Relaxed crystal structures

InCl (Cmcm), relaxed in r2SCAN+rVV10:
{"group": "Cmcm", "cell": {"a": 6.333, "b": 6.423, "c": 6.012}, "sites": [["In", "4c", 0, 0.2102, 0.25], ["Cl", "4c", 0, 0.6603, 0.25]]}

GaCl (Pnma), relaxed in r2SCAN+rVV10:
{"group": "Pbnm", "cell": {"a": 4.488, "b": 10.761, "c": 3.925}, "sites": [["Ga", "4c", 0.1032, 0.0988, 0.25], ["Cl", "4c", -0.0009, 0.3476, 0.25]]}

BaS (Cmcm), relaxed in r2SCAN+rVV10:
{"group": "Cmcm", "cell": {"a": 4.095, "b": 11.988, "c": 4.901}, "sites": [["Ba", "4c", 0, 0.1191, 0.25], ["S", "4c", 0, 0.3779, 0.25]]}
